Relaxed structures from a DFT study of Ge on Si's site next to S on Si's site in Si (Fd-3m)

They can include metastable forms, forms that only their symmetry keeps from distorting, and reference structures, such as a clean host or a free molecule. Many lattices were held, and may come from another functional. Learned potentials proposed many of the starting structures, and made any amorphous part.

A supercell with the defect (1 Ge, 1 S and 214 Si atoms), relaxed in r2SCAN:
216
Lattice="16.3327 0 0 0 0 16.3327 0 -16.3327 0" pbc="T T T"
Si 0.68 -15.652 0.68
Si 6.123 -15.654 0.683
Si 11.567 -15.652 0.684
Si 3.401 -12.933 0.681
Si 8.847 -12.93 0.681
Si 14.291 -12.928 0.683
Si 0.681 -10.203 0.687
Si 6.125 -10.209 0.68
Si 11.569 -10.208 0.681
Si 3.403 -7.488 0.677
Si 8.848 -7.486 0.679
Si 14.292 -7.485 0.682
Si 0.681 -4.764 0.679
Si 6.127 -4.765 0.676
Si 11.571 -4.763 0.681
Si 3.403 -2.042 0.678
Si 8.841 -2.042 0.686
Si 14.291 -2.042 0.681
Si 4.762 -14.292 2.043
Si 10.207 -14.29 2.043
Si 15.652 -14.291 2.04
Si 2.041 -11.576 2.045
Si 7.485 -11.57 2.042
Si 12.929 -11.568 2.043
Si 4.764 -8.849 2.04
Si 10.209 -8.847 2.041
Si 15.654 -8.845 2.041
Si 2.042 -6.13 2.035
Si 7.488 -6.125 2.04
Si 12.932 -6.122 2.043
Si 4.767 -3.404 2.035
Si 10.212 -3.401 2.042
Si 15.653 -3.404 2.039
Si 2.043 -0.681 2.039
Si 7.483 -0.681 2.045
Si 12.93 -0.681 2.041
Si 3.4 -15.657 3.407
Si 8.845 -15.654 3.404
Si 14.289 -15.651 3.4
Si 0.677 -12.943 3.415
Si 6.123 -12.934 3.404
Si 11.567 -12.93 3.404
Si 3.403 -10.213 3.402
Si 8.848 -10.209 3.403
Si 14.292 -10.206 3.402
Si 0.682 -7.492 3.399
Si 6.127 -7.49 3.4
Si 11.571 -7.486 3.403
Si 3.412 -4.775 3.388
Si 8.851 -4.765 3.4
Si 14.295 -4.762 3.407
Si 0.683 -2.045 3.398
Si 6.124 -2.048 3.403
Si 11.573 -2.042 3.409
Si 2.054 -3.416 4.739
Si 2.041 -14.313 4.785
Si 7.484 -14.292 4.766
Si 12.93 -14.291 4.764
Si 4.763 -11.574 4.764
Si 10.207 -11.569 4.765
Si 15.652 -11.567 4.762
Si 2.043 -8.853 4.759
Si 7.488 -8.85 4.763
Si 12.931 -8.846 4.765
Si 4.768 -6.129 4.76
Si 10.212 -6.124 4.764
Si 15.654 -6.131 4.758
Si 7.492 -3.404 4.76
Si 12.944 -3.402 4.778
Si 4.763 -0.682 4.764
Si 10.207 -0.679 4.762
Si 15.651 -0.68 4.754
Si 0.657 -15.678 6.146
Si 6.121 -15.657 6.127
Si 11.565 -15.651 6.121
Si 3.398 -12.937 6.129
Si 8.846 -12.933 6.126
Si 14.289 -12.925 6.121
Si 0.681 -10.209 6.124
Si 6.126 -10.213 6.125
Si 11.57 -10.208 6.126
Si 3.413 -7.503 6.115
Si 8.851 -7.488 6.124
Si 14.295 -7.485 6.126
Si 0.713 -4.789 6.096
Si 6.14 -4.775 6.116
Si 11.573 -4.76 6.128
Si 3.417 -2.079 6.11
Si 8.849 -2.042 6.125
Si 14.31 -2.027 6.133
Si 15.655 -3.466 7.402
Si 2.086 -0.696 7.442
Si 4.742 -14.313 7.486
Si 10.207 -14.289 7.486
Si 15.647 -14.28 7.481
Si 2.041 -11.57 7.487
Si 7.482 -11.576 7.487
Si 12.927 -11.568 7.488
Si 4.768 -8.853 7.484
Si 10.212 -8.845 7.485
Si 15.653 -8.849 7.485
Si 2.056 -6.144 7.471
Si 7.492 -6.13 7.485
Si 12.948 -6.108 7.484
Si 4.788 -3.416 7.474
Si 10.21 -3.401 7.486
Si 7.489 -0.681 7.485
Si 12.928 -0.676 7.48
Si 8.847 -15.652 8.847
Si 14.239 -15.595 8.816
Si 0.678 -12.929 8.849
Si 3.403 -10.209 8.847
Si 8.84 -10.203 8.846
Si 14.291 -10.209 8.847
Si 0.684 -7.489 8.843
Si 6.128 -7.492 8.845
Si 11.577 -7.479 8.847
Si 3.431 -4.789 8.814
Si 8.848 -4.764 8.846
S 0.759 -2.128 8.768
Si 6.129 -2.045 8.845
Si 11.57 -2.039 8.847
Si 3.381 -15.678 8.87
Si 6.113 -12.943 8.85
Si 11.545 -12.91 8.851
Si 14.314 -4.748 8.857
Si 2.047 -14.28 10.213
Si 7.487 -14.291 10.208
Si 12.905 -14.269 10.21
Si 4.765 -11.567 10.208
Si 10.194 -11.553 10.209
Si 15.651 -11.568 10.21
Si 2.043 -8.849 10.207
Si 7.486 -8.845 10.206
Si 12.931 -8.847 10.207
Si 4.769 -6.131 10.206
Si 10.208 -6.125 10.207
Si 15.655 -6.128 10.205
Si 2.125 -3.466 10.205
Si 7.488 -3.404 10.207
Si 12.93 -3.403 10.208
Si 4.773 -0.68 10.209
Si 10.207 -0.679 10.208
Ge 15.505 -0.499 10.356
Si 0.671 -4.747 11.546
Si 6.127 -15.651 11.571
Si 11.566 -15.652 11.569
Si 0.711 -15.595 11.621
Si 3.407 -12.925 11.571
Si 8.845 -12.928 11.569
Si 14.291 -12.931 11.569
Si 0.68 -10.209 11.569
Si 6.125 -10.206 11.568
Si 11.567 -10.205 11.57
Si 3.401 -7.485 11.565
Si 8.846 -7.485 11.568
Si 14.29 -7.486 11.57
Si 6.121 -4.762 11.565
Si 11.569 -4.765 11.569
Si 14.249 -2.061 11.611
Si 3.395 -2.027 11.55
Si 8.847 -2.042 11.569
Si 4.763 -14.291 12.93
Si 10.206 -14.29 12.93
Si 2.04 -11.568 12.933
Si 7.484 -11.568 12.931
Si 12.931 -11.567 12.929
Si 4.762 -8.846 12.929
Si 10.207 -8.845 12.93
Si 15.653 -8.847 12.929
Si 2.044 -6.107 12.912
Si 7.484 -6.122 12.928
Si 12.931 -6.124 12.929
Si 4.749 -3.402 12.916
Si 10.208 -3.4 12.93
Si 15.652 -3.403 12.93
Si 2.047 -0.676 12.932
Si 7.487 -0.681 12.93
Si 12.912 -0.676 12.948
Si 15.65 -14.268 12.955
Si 3.406 -15.651 14.295
Si 8.844 -15.652 14.293
Si 14.291 -15.652 14.294
Si 0.677 -12.91 14.315
Si 6.123 -12.93 14.293
Si 11.569 -12.93 14.291
Si 3.401 -10.208 14.29
Si 8.847 -10.208 14.291
Si 14.29 -10.205 14.293
Si 0.681 -7.479 14.283
Si 6.124 -7.486 14.289
Si 11.568 -7.485 14.292
Si 3.4 -4.76 14.287
Si 8.847 -4.763 14.289
Si 14.291 -4.765 14.291
Si 0.68 -2.039 14.29
Si 6.119 -2.042 14.287
Si 11.552 -2.038 14.308
Si 2.043 -8.845 15.648
Si 4.763 -6.124 15.648
Si 7.485 -3.401 15.648
Si 2.041 -14.289 15.653
Si 7.484 -14.29 15.654
Si 12.93 -14.291 15.654
Si 4.762 -11.569 15.653
Si 10.208 -11.569 15.652
Si 15.652 -11.553 15.666
Si 7.486 -8.847 15.651
Si 12.93 -8.845 15.653
Si 10.208 -6.122 15.652
Si 15.653 -6.125 15.652
Si 2.041 -3.401 15.65
Si 12.93 -3.4 15.652
Si 4.765 -0.679 15.653
Si 10.196 -0.676 15.665
Si 15.652 -0.679 15.653
